Relaxed surfaces of V5Mn4Fe2 (P4/mmm)

Miller indices refer to the conventional cell with roughly a = 3.0 Å, c = 32.3 Å. A slab's termination, or an adsorbate's site, needn't be the most stable one. Unless it was free, the lattice is the bulk crystal's, which may come from another functional.

A (001) slab (4 Fe, 8 Mn and 10 V atoms, net moment 8 μB), relaxed in r2SCAN with the first 16 atoms held:
22
Lattice="2.9691 0 0 0 2.9691 0 0 0 45.4869" pbc="T T F"
Mn 1.485 1.485 11.753
V 0 0 13.277
Fe 1.485 1.485 14.666
Fe 0 0 16.108
V 1.485 1.485 17.497
Mn 0 0 19.022
V 1.485 1.485 20.482
Mn 0 0 21.981
V 1.485 1.485 23.462
Mn 0 0 24.95
V 1.485 1.485 26.437
Mn 0 0 27.923
V 1.485 1.485 29.411
Mn 0 0 30.892
V 1.485 1.485 32.391
Mn 0 0 33.851
V 0 0 7.345
Mn 1.485 1.485 8.781
V 0 0 10.297
V 1.485 1.485 35.356
Fe 0 0 36.776
Fe 1.485 1.485 38.071

A (001) slab (4 Fe, 8 Mn and 10 V atoms, net moment 8 μB), relaxed in r2SCAN with the first 16 atoms held:
22
Lattice="2.9691 0 0 0 2.9691 0 0 0 45.4877" pbc="T T F"
Mn 1.485 1.485 11.635
V 0 0 13.109
Mn 1.485 1.485 14.584
V 0 0 16.108
Fe 1.485 1.485 17.497
Fe 0 0 18.939
V 1.485 1.485 20.328
Mn 0 0 21.853
V 1.485 1.485 23.313
Mn 0 0 24.812
V 1.485 1.485 26.293
Mn 0 0 27.782
V 1.485 1.485 29.268
Mn 0 0 30.754
V 1.485 1.485 32.242
Mn 0 0 33.724
Fe 0 0 7.419
Fe 1.485 1.485 8.714
V 0 0 10.133
V 1.485 1.485 35.204
Mn 0 0 36.706
V 1.485 1.485 38.146

A (100) slab (16 Fe, 32 Mn and 40 V atoms, net moment 38.6 μB), relaxed in r2SCAN with the first 44 atoms held:
88
Lattice="2.9691 0 0 0 32.3164 0 0 0 24.9518" pbc="T T F"
Mn 1.485 1.475 10.249
Fe 1.485 4.388 10.249
V 1.485 7.218 10.249
V 1.485 10.204 10.249
V 1.485 13.184 10.249
V 1.485 16.158 10.249
V 1.485 19.133 10.249
V 1.485 22.113 10.249
V 1.485 25.098 10.249
Fe 1.485 27.929 10.249
Mn 1.485 30.842 10.249
V 0 0 11.734
V 0 2.998 11.734
Fe 0 5.829 11.734
Mn 0 8.744 11.734
Mn 0 11.702 11.734
Mn 0 14.672 11.734
Mn 0 17.644 11.734
Mn 0 20.614 11.734
Mn 0 23.573 11.734
Fe 0 26.487 11.734
V 0 29.318 11.734
Mn 1.485 1.475 13.218
Fe 1.485 4.388 13.218
V 1.485 7.218 13.218
V 1.485 10.204 13.218
V 1.485 13.184 13.218
V 1.485 16.158 13.218
V 1.485 19.133 13.218
V 1.485 22.113 13.218
V 1.485 25.098 13.218
Fe 1.485 27.929 13.218
Mn 1.485 30.842 13.218
V 0 0 14.703
V 0 2.998 14.703
Fe 0 5.829 14.703
Mn 0 8.744 14.703
Mn 0 11.702 14.703
Mn 0 14.672 14.703
Mn 0 17.644 14.703
Mn 0 20.614 14.703
Mn 0 23.573 14.703
Fe 0 26.487 14.703
V 0 29.318 14.703
Mn 1.485 1.488 7.189
Mn 1.485 30.828 7.189
V 1.485 7.189 7.31
V 1.485 10.187 7.293
V 1.485 13.176 7.304
V 1.485 16.158 7.301
V 1.485 19.14 7.304
V 1.485 22.13 7.293
V 1.485 25.127 7.31
Fe 1.485 4.478 7.415
Fe 1.485 27.838 7.415
V 0 0 8.699
V 0 3.011 8.739
Mn 0 8.748 8.735
Mn 0 11.703 8.742
Mn 0 14.673 8.743
Mn 0 17.644 8.743
Mn 0 20.613 8.742
Mn 0 23.568 8.735
V 0 29.305 8.739
Fe 0 5.852 8.792
Fe 0 26.465 8.792
Mn 1.485 1.469 16.22
Fe 1.485 4.361 16.165
V 1.485 7.196 16.211
V 1.485 10.185 16.24
V 1.485 13.178 16.229
V 1.485 16.158 16.227
V 1.485 19.139 16.229
V 1.485 22.131 16.24
V 1.485 25.12 16.211
Fe 1.485 27.955 16.165
Mn 1.485 30.847 16.22
Fe 0 5.741 17.54
Fe 0 26.575 17.54
V 0 3.013 17.637
V 0 29.303 17.637
V 0 0 17.669
Mn 0 11.697 17.744
Mn 0 14.67 17.739
Mn 0 17.646 17.739
Mn 0 20.619 17.744
Mn 0 8.725 17.763
Mn 0 23.591 17.763

A (101) slab (16 Fe, 32 Mn and 40 V atoms, net moment 38.7 μB), relaxed in r2SCAN with the first 36 atoms held:
88
Lattice="2.9691 0 0 0 32.4526 0 0 0 27.1998" pbc="T T F"
V 1.485 9.482 11.305
Fe 0 25.833 11.317
V 1.485 12.449 11.578
V 0 28.652 11.576
V 1.485 15.411 11.85
V 0 31.638 11.85
V 0 2.171 12.124
V 1.485 18.373 12.122
Fe 0 4.99 12.383
V 1.485 21.341 12.395
Mn 0 7.892 12.65
V 1.485 24.314 12.668
Mn 0 10.838 12.921
Fe 1.485 27.132 12.927
Mn 0 13.796 13.192
Mn 1.485 30.033 13.193
Mn 1.485 0.518 13.463
Mn 0 16.755 13.464
Fe 1.485 3.419 13.73
Mn 0 19.713 13.736
V 1.485 6.237 13.989
Mn 0 22.659 14.007
V 1.485 9.21 14.262
Fe 0 25.561 14.273
V 1.485 12.178 14.534
V 0 28.38 14.532
V 1.485 15.14 14.807
V 0 31.366 14.807
V 0 1.899 15.081
V 1.485 18.102 15.079
Fe 0 4.718 15.34
V 1.485 21.069 15.351
Mn 0 7.621 15.607
V 1.485 24.042 15.624
Mn 0 10.567 15.877
Fe 1.485 26.861 15.883
Mn 1.485 30.638 7.204
Mn 1.485 1.138 7.469
Fe 1.485 4.075 7.98
V 1.485 6.744 8.123
V 1.485 9.736 8.362
Fe 0 26.211 8.521
V 1.485 12.712 8.645
V 0 28.895 8.602
V 0 31.949 8.826
V 1.485 15.665 8.914
V 0 2.485 9.158
V 1.485 18.633 9.179
Fe 0 5.298 9.487
V 1.485 21.65 9.469
Mn 0 8.179 9.673
V 1.485 24.588 9.693
Mn 0 11.114 9.941
Fe 1.485 27.419 10.022
Mn 0 14.068 10.217
Mn 1.485 30.305 10.199
Mn 1.485 0.795 10.502
Mn 0 17.029 10.486
Mn 0 19.986 10.745
Fe 1.485 3.701 10.804
Mn 0 22.922 11.041
V 1.485 6.526 11.062
Mn 0 13.522 16.166
Mn 1.485 29.769 16.162
Mn 0 16.484 16.439
Mn 1.485 0.234 16.463
Fe 1.485 3.121 16.655
Mn 0 19.449 16.714
V 1.485 5.94 16.967
Mn 0 22.4 16.994
Fe 0 25.284 17.175
V 1.485 8.912 17.27
V 1.485 11.89 17.537
V 0 28.11 17.506
V 0 31.063 17.742
V 1.485 14.858 17.814
V 0 1.675 18.018
V 1.485 17.826 18.087
Fe 0 4.371 18.152
V 1.485 20.804 18.373
V 1.485 23.834 18.602
Mn 0 7.32 18.655
Fe 1.485 26.49 18.68
Mn 0 10.276 18.909
Mn 0 13.234 19.182
Mn 0 16.196 19.457
Mn 0 19.148 19.729
Mn 0 22.093 20.006

A (102) slab (16 Fe, 32 Mn and 40 V atoms, net moment 40.3 μB), relaxed in r2SCAN with the first 34 atoms held:
88
Lattice="2.9691 0 0 0 32.8575 0 0 0 26.1156" pbc="T T F"
V 1.485 23.88 10.898
Mn 0 16.281 11.011
V 1.485 8.694 11.126
V 0 1.339 11.284
Fe 1.485 26.664 11.409
Mn 0 19.201 11.547
V 1.485 11.625 11.665
Fe 0 4.124 11.796
Mn 1.485 29.529 11.936
Mn 0 22.111 12.082
V 1.485 14.551 12.202
Mn 0 6.99 12.322
Mn 1.485 32.43 12.469
Fe 0 24.978 12.609
V 1.485 17.476 12.74
Mn 0 9.9 12.857
Fe 1.485 2.437 12.995
V 0 27.762 13.12
V 1.485 20.407 13.278
Mn 0 12.821 13.394
V 1.485 5.221 13.507
V 0 30.711 13.662
V 1.485 23.343 13.818
Mn 0 15.744 13.931
V 1.485 8.158 14.046
V 0 0.803 14.204
Fe 1.485 26.127 14.329
Mn 0 18.665 14.468
V 1.485 11.089 14.585
Fe 0 3.587 14.716
Mn 1.485 28.992 14.856
Mn 0 21.575 15.002
V 1.485 14.014 15.122
Mn 0 6.454 15.243
V 1.485 21.595 7.413
V 0 28.79 7.359
Mn 0 13.993 7.518
V 1.485 6.2 7.742
V 0 31.766 7.836
Mn 0 16.901 8.033
V 1.485 24.588 8.037
V 1.485 9.212 8.244
V 0 1.983 8.404
Fe 1.485 27.157 8.549
Mn 0 19.806 8.603
V 1.485 12.101 8.677
Fe 0 4.598 8.936
Mn 1.485 30.072 8.993
Mn 0 22.708 9.104
V 1.485 15.105 9.236
Mn 0 7.508 9.371
Mn 1.485 0.129 9.493
Fe 0 25.51 9.74
V 1.485 18.046 9.789
Mn 0 10.411 9.921
Fe 1.485 2.952 10.117
V 0 28.303 10.218
V 1.485 20.979 10.343
Mn 0 13.341 10.44
V 1.485 5.748 10.601
V 0 31.257 10.741
Mn 1.485 31.88 15.377
Fe 0 24.443 15.5
V 1.485 16.931 15.67
Mn 0 9.373 15.81
Fe 1.485 1.895 15.883
V 0 27.228 16.052
V 1.485 19.872 16.241
Mn 0 12.3 16.317
V 1.485 4.674 16.43
V 0 30.166 16.64
V 1.485 22.811 16.745
Mn 0 15.202 16.887
V 1.485 7.6 17.015
V 0 0.259 17.124
Fe 1.485 25.595 17.211
Mn 0 18.104 17.407
Fe 0 3.04 17.593
V 1.485 10.604 17.566
Mn 1.485 28.427 17.853
V 1.485 13.46 17.999
Mn 0 21.015 18.002
Mn 0 5.845 18.23
Fe 0 23.921 18.31
Mn 1.485 31.346 18.389
V 1.485 16.383 18.603
Fe 1.485 1.38 18.691
Mn 0 8.736 18.734

A (103) slab (16 Fe, 32 Mn and 40 V atoms, net moment 40.6 μB), relaxed in r2SCAN with the first 32 atoms held:
88
Lattice="2.9691 0 0 0 33.5215 0 0 0 25.7699" pbc="T T F"
V 1.485 13.605 10.939
V 0 30.366 10.939
Mn 0 8.915 11.186
Fe 1.485 25.741 11.204
V 1.485 4.197 11.426
Mn 0 21.147 11.478
V 1.485 16.472 11.729
V 0 33.256 11.736
Mn 0 11.778 11.975
Mn 1.485 28.55 11.978
V 1.485 7.076 12.219
Fe 0 23.957 12.252
Fe 0 2.464 12.488
V 1.485 19.345 12.521
Mn 0 14.643 12.765
Mn 1.485 31.393 12.762
V 1.485 9.949 13.011
V 0 26.686 13.005
Mn 0 5.274 13.262
V 1.485 22.224 13.315
Fe 1.485 0.68 13.536
Mn 0 17.506 13.554
V 1.485 12.816 13.801
V 0 29.577 13.801
Mn 0 8.126 14.049
Fe 1.485 24.952 14.067
V 1.485 3.409 14.288
Mn 0 20.358 14.34
V 1.485 15.683 14.592
V 0 32.467 14.598
Mn 0 10.989 14.838
Mn 1.485 27.761 14.841
V 1.485 11.576 7.269
V 0 28.184 7.349
Mn 0 6.927 7.47
V 1.485 24.098 7.607
Mn 0 19.21 7.796
Fe 1.485 2.328 7.987
V 1.485 14.426 8.121
V 0 31.163 8.116
Mn 0 9.756 8.32
Fe 1.485 26.496 8.414
V 1.485 4.939 8.529
Mn 0 22.036 8.548
V 1.485 17.224 8.798
V 0 0.52 8.853
Mn 0 12.591 9.082
Mn 1.485 29.345 9.081
V 1.485 7.882 9.312
Fe 0 24.751 9.455
V 1.485 20.164 9.619
Fe 0 3.248 9.682
Mn 0 15.424 9.9
Mn 1.485 32.172 9.882
V 1.485 10.756 10.143
V 0 27.483 10.162
Mn 0 6.057 10.374
V 1.485 23.029 10.448
Fe 1.485 1.452 10.675
Mn 0 18.287 10.657
V 1.485 6.27 15.084
Fe 0 23.171 15.086
Fe 0 1.686 15.344
V 1.485 18.562 15.395
Mn 0 13.863 15.659
Mn 1.485 30.603 15.658
V 1.485 9.134 15.903
V 0 25.886 15.874
Mn 0 4.47 16.135
V 1.485 21.434 16.166
Fe 1.485 33.414 16.341
Mn 0 16.735 16.432
V 1.485 12.008 16.71
V 0 28.754 16.721
Mn 0 7.284 16.919
Fe 1.485 24.149 16.898
V 1.485 2.614 17.16
Mn 0 19.553 17.234
V 1.485 14.938 17.518
V 0 31.715 17.483
Mn 0 10.12 17.755
Fe 0 22.377 17.831
Mn 1.485 26.903 17.766
Fe 0 0.816 18.031
V 1.485 5.421 17.951
V 1.485 17.736 18.267
Mn 0 12.971 18.521
Mn 1.485 29.752 18.55
